Relaxed crystal structures

PdGeSb2S6 (R-3m), relaxed in r2SCAN+rVV10:
{"group": "R-3m", "cell": {"a": 3.758, "c": 51.784}, "sites": [["Pd", "3a", 0, 0, 0], ["Ge", "3b", 0, 0, 0.5], ["Sb", "6c", 0, 0, 0.1004], ["S", "6c", 0, 0, 0.1966], ["S", "6c", 0, 0, 0.3116], ["S", "6c", 0, 0, 0.4051]]}

PdGeS3 (C2/m), no spin, relaxed in r2SCAN+rVV10:
{"group": "C2/m", "cell": {"a": 14.185, "b": 3.462, "c": 9.101, "beta": 106.76}, "sites": [["Pd", "4i", 0.1137, 0.5, 0.9724], ["Ge", "4i", 0.0855, 0, 0.3083], ["S", "4i", 0.1773, 0, 0.1457], ["S", "4i", 0.0779, 0, 0.7926], ["S", "4i", 0.1289, 0.5, 0.4679]]}

PdGeSb2S6 (C2/m), relaxed in r2SCAN+rVV10:
{"group": "C2/m", "cell": {"a": 24.816, "b": 3.613, "c": 11.71, "beta": 118}, "sites": [["Pd", "4i", 0.0757, 0.5, 0.07], ["Ge", "4i", 0.9823, 0, 0.7534], ["Sb", "4i", 0.766, 0, 0.3508], ["Sb", "4i", 0.8258, 0.5, 0.1209], ["S", "4i", 0.0707, 0, 0.9376], ["S", "4i", 0.1001, 0, 0.217], ["S", "4i", 0.9865, 0.5, 0.6419], ["S", "4i", 0.8173, 0.5, 0.5114], ["S", "4i", 0.8563, 0, 0.3047], ["S", "4i", 0.7214, 0.5, 0.0898]]}

PdGeSb2S6 (P-1), relaxed in r2SCAN+rVV10:
{"group": "P-1", "cell": {"a": 7.012, "b": 7.557, "c": 19.923, "alpha": 96.43, "beta": 91.37, "gamma": 75.87}, "sites": [["S", "2i", 0.884, 0.1066, 0.8412], ["S", "2i", 0.8821, 0.6063, 0.8407], ["Sb", "2i", 0.0549, 0.3446, 0.914], ["Sb", "2i", 0.0552, 0.844, 0.9144], ["S", "2i", 0.2196, 0.075, 0.006], ["S", "2i", 0.2198, 0.5751, 0.0061], ["Sb", "2i", 0.4507, 0.2976, 0.106], ["Sb", "2i", 0.4519, 0.8026, 0.1072], ["S", "2i", 0.5645, 0.0473, 0.1814], ["S", "2i", 0.579, 0.539, 0.1761], ["Pd", "2i", 0.193, 0.2072, 0.4654], ["Pd", "2i", 0.6927, 0.2072, 0.4658], ["S", "2i", 0.9199, 0.3163, 0.5364], ["S", "2i", 0.4183, 0.3162, 0.5367], ["S", "2i", 0.9534, 0.1454, 0.3879], ["S", "2i", 0.4547, 0.1438, 0.3878], ["Ge", "2i", 0.9664, 0.1601, 0.6265], ["Ge", "2i", 0.4654, 0.1621, 0.6276], ["S", "2i", 0.192, 0.2627, 0.6911], ["S", "2i", 0.6941, 0.2657, 0.6894]]}

PdGeSb2S6 (P-1), relaxed in r2SCAN+rVV10:
{"group": "P-1", "cell": {"a": 7.018, "b": 7.558, "c": 38.605, "alpha": 97.35, "beta": 91.2, "gamma": 75.55}, "sites": [["Pd", "2i", 0.405, 0.3141, 0.3791], ["Pd", "2i", 0.9048, 0.3143, 0.3791], ["Pd", "2i", 0.0281, 0.8626, 0.3972], ["Pd", "2i", 0.5281, 0.8628, 0.3971], ["Ge", "2i", 0.1914, 0.2124, 0.4566], ["Ge", "2i", 0.6913, 0.2121, 0.4567], ["Ge", "2i", 0.2421, 0.9656, 0.3203], ["Ge", "2i", 0.7427, 0.9634, 0.3197], ["Sb", "2i", 0.269, 0.4949, 0.0793], ["Sb", "2i", 0.2669, 0.9946, 0.0787], ["Sb", "2i", 0.155, 0.819, 0.1681], ["Sb", "2i", 0.152, 0.3193, 0.1672], ["Sb", "2i", 0.6588, 0.4592, 0.1783], ["Sb", "2i", 0.6608, 0.9642, 0.1787], ["Sb", "2i", 0.7594, 0.8532, 0.0677], ["Sb", "2i", 0.7605, 0.3531, 0.0677], ["S", "2i", 0.0984, 0.2572, 0.0416], ["S", "2i", 0.0979, 0.7572, 0.0418], ["S", "2i", 0.3234, 1.0584, 0.2054], ["S", "2i", 0.3243, 0.5593, 0.2058], ["S", "2i", 0.43, 0.2327, 0.1264], ["S", "2i", 0.4307, 0.7323, 0.1266], ["S", "2i", -0.0093, 0.0834, 0.1201], ["S", "2i", -0.0088, 0.5826, 0.1203], ["S", "2i", 0.7701, 0.212, 0.2174], ["S", "2i", 0.7852, 0.7042, 0.2145], ["S", "2i", 0.6491, 0.1047, 0.0295], ["S", "2i", 0.6497, 0.6046, 0.0294], ["S", "2i", 0.1329, 0.413, 0.4174], ["S", "2i", 0.633, 0.4124, 0.4174], ["S", "2i", 0.2997, 0.7636, 0.3591], ["S", "2i", 0.801, 0.7632, 0.3589], ["S", "2i", 0.1628, 0.2672, 0.3388], ["S", "2i", 0.6635, 0.2651, 0.3386], ["S", "2i", 0.2698, 0.9116, 0.4372], ["S", "2i", 0.7692, 0.9114, 0.4372], ["S", "2i", 0.4296, 0.2717, 0.4923], ["S", "2i", 0.9298, 0.2712, 0.4923], ["S", "2i", 0.0071, 0.9003, 0.2843], ["S", "2i", 0.5047, 0.8977, 0.2847]]}

PdGeSb2S6 (C2/m), relaxed in r2SCAN+rVV10:
{"group": "C2/m", "cell": {"a": 13.92, "b": 3.579, "c": 20.765, "beta": 103.66}, "sites": [["Pd", "4i", 0.4309, 0.5, 0.8076], ["Ge", "4i", 0.5294, 0, 0.6877], ["Sb", "4i", 0.3196, 0.5, 0.5773], ["Sb", "4i", 0.3085, 0, 0.9179], ["S", "4i", 0.3952, 0, 0.7312], ["S", "4i", 0.4678, 0, 0.8822], ["S", "4i", 0.6285, 0.5, 0.7231], ["S", "4i", 0.4727, 0, 0.5796], ["S", "4i", 0.324, 0.5, 0.4591], ["S", "4i", 0.367, 0.5, -0.0014]]}

PdGeSb2S6 (C2/m), relaxed in r2SCAN+rVV10:
{"group": "C2/m", "cell": {"a": 68.707, "b": 3.612, "c": 11.524, "beta": 99.36}, "sites": [["Pd", "4i", 0.4428, 0.5, 0.4208], ["Pd", "4i", 0.3932, 0.5, 0.3937], ["Pd", "4i", 0.5251, 0, 0.0403], ["Ge", "4i", 0.4122, 0, 0.1718], ["Ge", "4i", 0.4238, 0, 0.6425], ["Ge", "4i", 0.4944, 0.5, 0.2225], ["Sb", "4i", 0.2561, 0, 0.6772], ["Sb", "4i", 0.275, 0.5, 0.988], ["Sb", "4i", 0.3415, 0, 0.9263], ["Sb", "4i", 0.3608, 0.5, 0.6528], ["Sb", "4i", 0.3305, 0.5, 0.2506], ["Sb", "4i", 0.3112, 0, 0.5218], ["S", "4i", 0.2723, 0.5, 0.5762], ["S", "4i", 0.2853, 0, 0.8399], ["S", "4i", 0.2417, 0.5, 0.8706], ["S", "4i", 0.3582, 0.5, 0.0526], ["S", "4i", 0.371, 0, 0.8156], ["S", "4i", 0.3271, 0.5, 0.6959], ["S", "4i", 0.3142, 0, 0.1174], ["S", "4i", 0.3009, 0.5, 0.3528], ["S", "4i", 0.3446, 0, 0.4702], ["S", "4i", 0.4415, 0, 0.2889], ["S", "4i", 0.4503, 0, 0.5542], ["S", "4i", 0.4117, 0.5, 0.0536], ["S", "4i", 0.3946, 0, 0.5247], ["S", "4i", 0.3858, 0, 0.262], ["S", "4i", 0.4233, 0.5, 0.7607], ["S", "4i", 0.5243, 0.5, 0.1709], ["S", "4i", 0.5317, 0.5, 0.9202], ["S", "4i", 0.4932, 0, 0.34]]}

PdGeSb2S6 (C2/m), relaxed in r2SCAN+rVV10:
{"group": "C2/m", "cell": {"a": 29.128, "b": 3.579, "c": 9.711, "beta": 83.31}, "sites": [["Pd", "4i", 0.5543, 0, 0.9119], ["Ge", "4i", 0.5374, 0.5, 0.2396], ["Sb", "4i", 0.2783, 0.5, 0.8302], ["Sb", "4i", 0.3387, 0.5, 0.2771], ["S", "4i", 0.2465, 0, 0.6642], ["S", "4i", 0.298, 0, 0.0339], ["S", "4i", 0.3518, 0, 0.4423], ["S", "4i", 0.5822, 0.5, 0.0368], ["S", "4i", 0.539, 0.5, 0.7662], ["S", "4i", 0.5567, 0, 0.3616]]}

PdGeSb2S6 (C2), relaxed in r2SCAN+rVV10:
{"group": "C2", "cell": {"a": 10.977, "b": 9.062, "c": 6.926, "beta": 127.06}, "sites": [["Pd", "2a", 0, 0, 0], ["Ge", "2a", 0, 0.6445, 0], ["Sb", "4c", 0.2125, 0.2549, 0.2364], ["S", "4c", 0.028, 0.2, 0.794], ["S", "4c", 0.0323, 0.8167, 0.8034], ["S", "4c", 0.2136, 0.5267, 0.2744]]}

PdGeSb2S6 (C2/m), relaxed in r2SCAN+rVV10:
{"group": "C2/m", "cell": {"a": 25.784, "b": 3.6, "c": 11.274, "beta": 109.11}, "sites": [["Pd", "4i", 0.0664, 0, 0.0055], ["Ge", "4i", 0.9586, 0.5, 0.7462], ["Sb", "4i", 0.7699, 0, 0.3535], ["Sb", "4i", 0.8194, 0.5, 0.0927], ["S", "4i", 0.0476, 0.5, 0.8637], ["S", "4i", 0.1006, 0.5, 0.1465], ["S", "4i", 0.9452, 0, 0.6194], ["S", "4i", 0.8158, 0.5, 0.5041], ["S", "4i", 0.8511, 0, 0.2713], ["S", "4i", 0.7273, 0.5, 0.1082]]}

PdGeSb2S6 (C2/m), relaxed in r2SCAN+rVV10:
{"group": "C2/m", "cell": {"a": 23.876, "b": 3.554, "c": 11.638, "beta": 105.78}, "sites": [["Pd", "4i", 0.0755, 0, 0.0396], ["Ge", "4i", 0.4986, 0, 0.7699], ["Sb", "4i", 0.1571, 0, 0.485], ["Sb", "4i", 0.2216, 0, 0.8147], ["S", "4i", 0.0038, 0, 0.3499], ["S", "4i", 0.2087, 0, 0.092], ["S", "4i", 0.2536, 0, 0.6301], ["S", "4i", 0.3828, 0, 0.4108], ["S", "4i", 0.4161, 0, 0.8245], ["S", "4i", 0.4174, 0, 0.0886]]}
